Relaxed structures from a DFT study of the etch step (*Si)SiCl3 + HF(g) + H2O(g) → *SiH + H2O(g) + SiCl3F(g) (HF breaking the last Si-Si back bond, with H2O as the proton's relay) on Si(111), with one H on each top Si atom

They can include metastable forms and reference structures, such as a clean host or a free molecule. Learned potentials proposed many of the starting structures, and made any amorphous part.

A slab (Cl3FH20OSi55), relaxed in r2SCAN+rVV10 with the first 27 atoms held:
80
Lattice="11.531 0 0 -5.7655 9.9861 0 0 0 27.5" pbc="T T F"
H 1.922 1.11 6
H 5.765 1.11 6
H 9.609 1.11 6
H 0 4.438 6
H 3.844 4.438 6
H 7.687 4.438 6
H -1.922 7.767 6
H 1.922 7.767 6
H 5.766 7.767 6
Si 1.922 1.11 7.496
Si 5.765 1.11 7.496
Si 9.609 1.11 7.496
Si 0 4.438 7.496
Si 3.844 4.438 7.496
Si 7.687 4.438 7.496
Si -1.922 7.767 7.496
Si 1.922 7.767 7.496
Si 5.766 7.767 7.496
Si 0 0 8.28
Si 3.844 0 8.28
Si 7.687 0 8.28
Si -1.922 3.329 8.28
Si 1.922 3.329 8.28
Si 5.766 3.329 8.28
Si -3.844 6.657 8.28
Si 0 6.657 8.28
Si 3.844 6.657 8.28
Si -0.001 0.001 10.626
Si 3.848 0.003 10.627
Si 1.923 3.328 10.635
Si 5.766 3.328 10.635
Si 9.609 3.323 10.626
Si 0.005 6.66 10.627
Si 3.844 6.657 10.635
Si 7.682 6.655 10.623
Si 1.92 9.985 10.631
Si 0.002 2.218 11.421
Si 3.844 2.22 11.43
Si 7.689 2.217 11.42
Si -1.921 5.547 11.383
Si 1.924 5.545 11.43
Si 5.764 5.545 11.43
Si -3.841 8.876 11.392
Si -0.002 8.875 11.42
Si 3.846 8.878 11.416
Si -1.929 5.558 13.717
Si -3.836 8.87 13.729
Si 0.002 2.209 13.776
Si 3.85 2.201 13.791
Si 7.686 2.214 13.772
Si 1.915 5.56 13.794
Si 5.782 5.555 13.793
Si -0.009 8.875 13.77
Si 3.848 8.878 13.765
Si 1.921 1.085 14.53
Si 9.608 1.107 14.536
Si -0.027 4.441 14.501
Si 3.847 4.435 14.534
Si 7.713 4.436 14.524
Si -1.93 7.758 14.519
Si 1.92 7.788 14.53
Si 5.781 7.785 14.526
Si 5.777 1.096 14.55
H 1.912 1.011 16.019
H 5.787 1.073 16.034
H 9.609 1.103 16.031
H -0.111 4.456 15.997
H 7.784 4.469 16.014
H -1.977 7.717 16.008
H 1.917 7.818 16.016
H 5.832 7.826 16.016
Si 3.85 4.423 16.877
H 0.078 5.833 17.421
F -0.078 8.923 17.382
Cl 2.181 3.493 17.636
H 0.066 8.016 17.647
Cl 5.478 3.49 17.675
Cl 3.818 6.327 17.675
O 0.357 6.5 18.061
H 1.302 6.344 18.179

A slab (Cl3FH20OSi55), relaxed in r2SCAN+rVV10 with the first 27 atoms held:
80
Lattice="11.531 0 0 -5.7655 9.9861 0 0 0 27.5" pbc="T T F"
H 1.922 1.11 6
H 5.765 1.11 6
H 9.609 1.11 6
H 0 4.438 6
H 3.844 4.438 6
H 7.687 4.438 6
H -1.922 7.767 6
H 1.922 7.767 6
H 5.766 7.767 6
Si 1.922 1.11 7.496
Si 5.765 1.11 7.496
Si 9.609 1.11 7.496
Si 0 4.438 7.496
Si 3.844 4.438 7.496
Si 7.687 4.438 7.496
Si -1.922 7.767 7.496
Si 1.922 7.767 7.496
Si 5.766 7.767 7.496
Si 0 0 8.28
Si 3.844 0 8.28
Si 7.687 0 8.28
Si -1.922 3.329 8.28
Si 1.922 3.329 8.28
Si 5.766 3.329 8.28
Si -3.844 6.657 8.28
Si 0 6.657 8.28
Si 3.844 6.657 8.28
Si 3.84 0.003 10.628
Si 7.69 0.002 10.626
Si -1.922 3.327 10.625
Si 1.924 3.328 10.636
Si 5.764 3.327 10.635
Si 0.006 6.655 10.624
Si 3.845 6.657 10.635
Si 7.683 6.657 10.626
Si -5.765 9.985 10.63
Si -0.001 2.219 11.414
Si 3.844 2.219 11.437
Si 7.689 2.22 11.417
Si -1.92 5.55 11.392
Si 1.926 5.546 11.43
Si 5.765 5.545 11.428
Si -3.842 8.873 11.412
Si -0.001 8.877 11.391
Si 3.844 8.877 11.419
Si -1.919 5.559 13.73
Si -0.007 8.873 13.728
Si -0.003 2.219 13.763
Si 3.844 2.198 13.804
Si 7.692 2.221 13.769
Si 1.909 5.557 13.794
Si 5.783 5.558 13.789
Si -3.839 8.864 13.759
Si 3.847 8.875 13.771
Si 1.903 1.089 14.526
Si 5.785 1.087 14.527
Si 9.611 1.108 14.531
Si -0.022 4.439 14.524
Si 3.848 4.438 14.529
Si 7.715 4.443 14.525
Si -1.913 7.765 14.522
Si 1.908 7.789 14.524
Si 5.771 7.779 14.544
H 1.848 1.047 16.012
H 5.817 1.02 16.015
H 9.613 1.112 16.027
H -0.08 4.46 16.015
H 7.781 4.469 16.014
H -1.879 7.743 16.013
H 1.851 7.831 16.014
H 5.794 7.803 16.029
Si 3.867 4.455 16.871
F -3.916 8.642 17.585
Cl 2.24 3.449 17.671
Cl 5.512 3.502 17.655
Cl 3.822 6.33 17.676
H -3.222 9.28 17.712
O 3.703 0.4 17.846
H 3.367 1.307 17.855
H 4.312 0.341 18.588

A slab (Cl3FH20OSi55), relaxed in r2SCAN+rVV10 with the first 27 atoms held:
80
Lattice="11.531 0 0 -5.7655 9.9861 0 0 0 27.5" pbc="T T F"
H 1.922 1.11 6
H 5.765 1.11 6
H 9.609 1.11 6
H 0 4.438 6
H 3.844 4.438 6
H 7.687 4.438 6
H -1.922 7.767 6
H 1.922 7.767 6
H 5.766 7.767 6
Si 1.922 1.11 7.496
Si 5.765 1.11 7.496
Si 9.609 1.11 7.496
Si 0 4.438 7.496
Si 3.844 4.438 7.496
Si 7.687 4.438 7.496
Si -1.922 7.767 7.496
Si 1.922 7.767 7.496
Si 5.766 7.767 7.496
Si 0 0 8.28
Si 3.844 0 8.28
Si 7.687 0 8.28
Si -1.922 3.329 8.28
Si 1.922 3.329 8.28
Si 5.766 3.329 8.28
Si -3.844 6.657 8.28
Si 0 6.657 8.28
Si 3.844 6.657 8.28
Si 3.846 0.004 10.624
Si 7.69 0 10.627
Si 11.529 0 10.626
Si -1.921 3.331 10.63
Si 1.925 3.328 10.635
Si 5.764 3.329 10.635
Si 0.002 6.65 10.627
Si 3.84 6.658 10.633
Si 7.686 6.653 10.626
Si 0.001 2.217 11.414
Si 3.846 2.219 11.432
Si 7.689 2.219 11.417
Si 1.925 5.545 11.434
Si 5.761 5.549 11.423
Si -1.922 5.551 11.417
Si -3.84 8.875 11.389
Si 0.001 8.872 11.391
Si 3.844 8.876 11.423
Si -3.83 8.872 13.725
Si -0.005 8.864 13.727
Si 0.009 2.221 13.765
Si 3.847 2.201 13.796
Si 7.683 2.223 13.77
Si 1.911 5.548 13.798
Si -1.921 5.56 13.765
Si 5.771 5.56 13.781
Si 3.844 8.869 13.779
Si 1.916 1.084 14.526
Si 5.779 1.077 14.522
Si 9.613 1.112 14.512
Si -0.018 4.435 14.537
Si 3.849 4.433 14.542
Si 7.695 4.447 14.52
Si -1.92 7.777 14.529
Si 1.907 7.778 14.535
Si 5.789 7.787 14.525
H 1.902 1.019 16.016
H 5.797 1.001 16.012
H 9.62 1.106 16.016
H -0.055 4.426 16.023
H 7.695 4.47 16.007
H -1.922 7.824 16.016
H 1.855 7.82 16.025
H 5.853 7.829 16.014
Si 3.845 4.432 16.887
H 9.317 2.587 17.368
F -1.842 5.649 17.425
Cl 5.438 3.383 17.68
Cl 2.172 3.544 17.657
H -2.037 4.75 17.673
Cl 3.944 6.321 17.661
H 8.092 3.212 18.038
O 9.056 3.232 18.037

A slab (Cl3FH20OSi55), relaxed in r2SCAN+rVV10 with the first 27 atoms held:
80
Lattice="11.531 0 0 -5.7655 9.9861 0 0 0 27.5" pbc="T T F"
H 1.922 1.11 6
H 5.765 1.11 6
H 9.609 1.11 6
H 0 4.438 6
H 3.844 4.438 6
H 7.687 4.438 6
H -1.922 7.767 6
H 1.922 7.767 6
H 5.766 7.767 6
Si 1.922 1.11 7.496
Si 5.765 1.11 7.496
Si 9.609 1.11 7.496
Si 0 4.438 7.496
Si 3.844 4.438 7.496
Si 7.687 4.438 7.496
Si -1.922 7.767 7.496
Si 1.922 7.767 7.496
Si 5.766 7.767 7.496
Si 0 0 8.28
Si 3.844 0 8.28
Si 7.687 0 8.28
Si -1.922 3.329 8.28
Si 1.922 3.329 8.28
Si 5.766 3.329 8.28
Si -3.844 6.657 8.28
Si 0 6.657 8.28
Si 3.844 6.657 8.28
Si 3.845 0.005 10.623
Si 7.691 0.001 10.629
Si 11.528 0.002 10.629
Si 1.922 3.329 10.636
Si 5.766 3.329 10.635
Si 9.61 3.325 10.629
Si 0.005 6.654 10.624
Si 3.844 6.657 10.636
Si 7.683 6.655 10.624
Si 0.001 2.219 11.425
Si 3.844 2.22 11.43
Si 7.688 2.219 11.423
Si -1.921 5.549 11.393
Si 1.925 5.546 11.432
Si 5.765 5.547 11.431
Si -3.841 8.876 11.39
Si 0 8.875 11.393
Si 3.845 8.876 11.425
Si -1.92 5.554 13.731
Si -3.836 8.872 13.727
Si -0.004 8.871 13.732
Si 0.001 2.219 13.779
Si 3.844 2.201 13.791
Si 7.69 2.218 13.778
Si 1.91 5.554 13.795
Si 5.781 5.555 13.794
Si 3.845 8.876 13.78
Si 1.915 1.085 14.529
Si 5.775 1.086 14.529
Si 9.611 1.108 14.541
Si -0.022 4.442 14.532
Si 3.847 4.434 14.532
Si 7.712 4.441 14.529
Si -1.921 7.766 14.507
Si 1.909 7.783 14.533
Si 5.784 7.785 14.53
H 1.912 1.01 16.018
H 5.78 1.019 16.019
H 9.61 1.109 16.036
H -0.09 4.474 16.021
H 7.775 4.47 16.019
H -1.922 7.767 16.001
H 1.846 7.825 16.022
H 5.849 7.83 16.018
Si 3.823 4.447 16.87
Cl 2.195 3.49 17.64
Cl 3.854 6.343 17.635
Cl 5.477 3.499 17.678
H 4.783 4.466 19.931
F 1.883 5.585 20.314
H 2.767 5.272 20.448
O 4.274 4.668 20.725
H 4.238 3.844 21.219
